Relaxed structures: Pnma MoO3(100) on Fm-3m CaO(100)

4 cells of MoO3(100) on 5 of CaO(100), with [001] along [01-3]; the film is strained by +2.8% and −2.9% in the plane and −0.5% along its normal. The learned potential PET-MAD placed the film on the substrate, for up to three pairs of terminations. DFT then relaxed up to 6 Å on each side of the interface, with the rest of the substrate held and the rest of the film rigid, and the same atoms of each slab alone.

The interface (40 Ca, 24 Mo and 112 O atoms), relaxed in r2SCAN+rVV10:
176
Lattice="3.3892 6.7783 0 -6.7783 3.3892 0 0 0 53.76" pbc="T T F"
Ca -1.694 1.692 7.387
O -3.39 3.386 7.418
O -0.001 3.386 7.418
Ca -5.083 5.081 7.387
Ca -1.694 5.081 7.387
Ca 1.696 5.081 7.387
O -3.39 6.775 7.418
O -0.001 6.775 7.418
O 3.389 6.775 7.418
Ca -1.694 8.47 7.387
O -1.695 1.694 9.763
Ca -6.778 3.388 9.753
Ca -3.389 3.388 9.753
Ca 0.001 3.388 9.753
O -5.085 5.084 9.763
O -1.695 5.084 9.763
O 1.694 5.084 9.763
Ca -3.389 6.777 9.753
Ca 0.001 6.777 9.753
O -1.695 8.473 9.763
O 0 0 12.145
Ca -1.695 1.695 12.145
O -3.389 3.389 12.145
O 0 3.389 12.145
Ca -5.084 5.084 12.145
Ca -1.695 5.084 12.145
Ca 1.695 5.084 12.145
O -3.389 6.778 12.145
O 0 6.778 12.145
Ca -1.695 8.473 12.145
Ca 0 0 14.541
O -1.695 1.695 14.541
Ca -3.389 3.389 14.541
Ca 0 3.389 14.541
O -5.084 5.084 14.541
O -1.695 5.084 14.541
O 1.695 5.084 14.541
Ca -3.389 6.778 14.541
Ca 0 6.778 14.541
O -1.695 8.473 14.541
O 0 0 16.938
Ca -1.695 1.695 16.938
O -3.389 3.389 16.938
O 0 3.389 16.938
Ca -5.084 5.084 16.938
Ca -1.695 5.084 16.938
Ca 1.695 5.084 16.938
O -3.389 6.778 16.938
O 0 6.778 16.938
Ca -1.695 8.473 16.938
Ca 0 0 19.334
O -1.695 1.695 19.334
Ca -3.389 3.389 19.334
Ca 0 3.389 19.334
O -5.084 5.084 19.334
O -1.695 5.084 19.334
O 1.695 5.084 19.334
Ca -3.389 6.778 19.334
Ca 0 6.778 19.334
O -1.695 8.473 19.334
Ca -1.687 1.693 21.727
O -3.389 3.39 21.73
O -0.001 3.398 21.726
Ca -5.091 5.087 21.728
Ca -1.694 5.093 21.729
Ca 1.696 5.084 21.736
O -3.395 6.779 21.729
O 0.007 6.779 21.728
Ca -1.697 8.465 21.729
O -3.388 10.16 21.727
O -1.668 1.724 24.011
O -5.107 5.058 24.015
O -1.726 5.106 24.019
O 1.695 5.084 24.043
O -1.662 8.454 24.018
Ca -3.388 3.39 24.107
Ca -0.009 3.405 24.165
Ca -3.404 6.771 24.181
Ca 0.014 6.786 24.167
Ca -3.381 10.155 24.168
O -0.614 4.15 26.534
O -4.066 6.032 26.547
O 0.672 7.487 26.52
O -2.815 9.367 26.523
Mo -0.803 4.067 28.212
Mo -4.182 5.809 28.219
Mo 0.691 7.525 28.209
Mo -2.689 9.274 28.207
O -5.062 4.239 28.344
O -1.701 2.519 28.365
O -0.009 5.904 28.518
O -3.371 7.644 28.501
O 0.897 3.371 28.719
O -2.487 5.073 28.668
O 2.514 6.833 28.711
O -0.866 8.512 28.653
O -4.188 5.951 30.547
O -0.808 4.247 30.561
O 0.852 7.688 30.565
O -2.526 9.392 30.551
O 0.047 1.782 30.795
O -3.343 3.473 30.781
O 1.75 5.165 30.794
O -1.642 6.857 30.782
Mo 0.989 3.592 31.053
Mo -2.399 5.28 31.054
Mo 2.621 7.016 31.054
Mo -0.768 8.705 31.053
O 0.908 3.506 32.717
O -2.481 5.2 32.717
O 2.602 6.895 32.717
O -0.787 8.589 32.717
O -1.632 2.656 33.3
O -5.021 4.351 33.3
O 0.062 6.046 33.3
O -3.327 7.74 33.3
Mo -1.582 2.753 34.969
Mo -4.971 4.448 34.969
Mo 0.113 6.143 34.969
Mo -3.277 7.837 34.969
O -0.76 4.297 35.233
O -4.149 5.992 35.233
O 0.935 7.686 35.233
O -2.454 9.381 35.233
O 0.042 1.709 35.452
O -3.348 3.403 35.452
O 1.736 5.098 35.452
O -1.653 6.792 35.452
O -1.661 2.541 37.334
O -5.05 4.236 37.334
O 0.033 5.93 37.334
O -3.356 7.625 37.334
O 0.841 3.339 37.551
O -2.549 5.034 37.551
O 2.535 6.728 37.551
O -0.854 8.423 37.551
Mo -0.044 1.499 37.818
Mo -3.433 3.194 37.818
Mo 1.651 4.888 37.818
Mo -1.738 6.583 37.818
O 0.002 1.597 39.486
O -3.387 3.292 39.486
O 1.697 4.987 39.486
O -1.692 6.681 39.486
O -0.843 4.136 40.075
O -4.233 5.831 40.075
O 0.851 7.526 40.075
O -2.538 9.22 40.075
Mo -0.888 4.044 41.742
Mo -4.277 5.738 41.742
Mo 0.807 7.433 41.742
Mo -2.583 9.127 41.742
O -1.667 2.481 42.019
O -5.056 4.176 42.019
O 0.028 5.87 42.019
O -3.361 7.565 42.019
O 0.894 3.372 42.216
O -2.495 5.066 42.216
O 2.589 6.761 42.216
O -0.8 8.456 42.216
O -0.801 4.209 44.125
O -4.191 5.904 44.125
O 0.893 7.598 44.125
O -2.496 9.293 44.125
O 0.086 1.713 44.341
O -3.303 3.407 44.341
O 1.781 5.102 44.341
O -1.608 6.796 44.341
Mo 0.95 3.561 44.614
Mo -2.439 5.256 44.614
Mo 2.645 6.95 44.614
Mo -0.745 8.645 44.614
O 0.905 3.465 46.274
O -2.484 5.16 46.274
O 2.6 6.855 46.274
O -0.789 8.549 46.274

The strained slab of Pnma MoO3(100) alone (24 Mo and 72 O atoms), relaxed in r2SCAN+rVV10:
96
Lattice="3.3892 6.7783 0 -6.7783 3.3892 0 0 0 33.6" pbc="T T F"
O -0.897 4.198 6.979
O -4.3 5.887 6.985
O 0.861 7.543 6.984
O -2.524 9.249 6.985
Mo -0.955 4.102 8.641
Mo -4.345 5.795 8.646
Mo 0.82 7.45 8.646
Mo -2.569 9.146 8.646
O -1.704 2.521 8.908
O -5.087 4.213 8.925
O 0.001 5.906 8.919
O -3.393 7.602 8.903
O 0.859 3.43 9.127
O -2.53 5.122 9.124
O 2.58 6.802 9.13
O -0.808 8.501 9.126
O -0.834 4.271 11.023
O -4.218 5.972 11.028
O 0.879 7.658 11.024
O -2.511 9.353 11.023
O 0.058 1.778 11.234
O -3.337 3.476 11.232
O 1.745 5.172 11.232
O -1.639 6.863 11.231
Mo 0.932 3.63 11.503
Mo -2.457 5.324 11.505
Mo 2.669 6.998 11.504
Mo -0.72 8.692 11.504
O 0.907 3.521 13.169
O -2.483 5.215 13.169
O 2.601 6.91 13.169
O -0.788 8.604 13.169
O -1.633 2.671 13.752
O -5.022 4.366 13.752
O 0.061 6.061 13.752
O -3.328 7.755 13.752
Mo -1.583 2.768 15.421
Mo -4.973 4.463 15.421
Mo 0.111 6.158 15.421
Mo -3.278 7.852 15.421
O -0.761 4.312 15.685
O -4.15 6.006 15.685
O 0.934 7.701 15.685
O -2.456 9.396 15.685
O 0.04 1.723 15.904
O -3.349 3.418 15.904
O 1.735 5.113 15.904
O -1.654 6.807 15.904
O -1.663 2.556 17.786
O -5.052 4.251 17.786
O 0.032 5.945 17.786
O -3.357 7.64 17.786
O 0.839 3.354 18.004
O -2.55 5.049 18.004
O 2.534 6.743 18.004
O -0.855 8.438 18.004
Mo -0.045 1.514 18.27
Mo -3.434 3.209 18.27
Mo 1.65 4.903 18.27
Mo -1.739 6.598 18.27
O 0.001 1.612 19.939
O -3.388 3.307 19.939
O 1.695 5.001 19.939
O -1.694 6.696 19.939
O -0.845 4.151 20.527
O -4.234 5.846 20.527
O 0.85 7.54 20.527
O -2.539 9.235 20.527
Mo -0.889 4.059 22.194
Mo -4.279 5.753 22.194
Mo 0.805 7.448 22.194
Mo -2.584 9.142 22.194
O -1.668 2.496 22.471
O -5.057 4.191 22.471
O 0.026 5.885 22.471
O -3.363 7.58 22.471
O 0.893 3.387 22.669
O -2.496 5.081 22.669
O 2.587 6.776 22.669
O -0.802 8.47 22.669
O -0.803 4.224 24.577
O -4.192 5.919 24.577
O 0.892 7.613 24.577
O -2.497 9.308 24.577
O 0.085 1.728 24.793
O -3.304 3.422 24.793
O 1.78 5.117 24.793
O -1.609 6.811 24.793
Mo 0.949 3.576 25.066
Mo -2.441 5.271 25.066
Mo 2.643 6.965 25.066
Mo -0.746 8.66 25.066
O 0.904 3.48 26.726
O -2.485 5.175 26.726
O 2.599 6.87 26.726
O -0.79 8.564 26.726
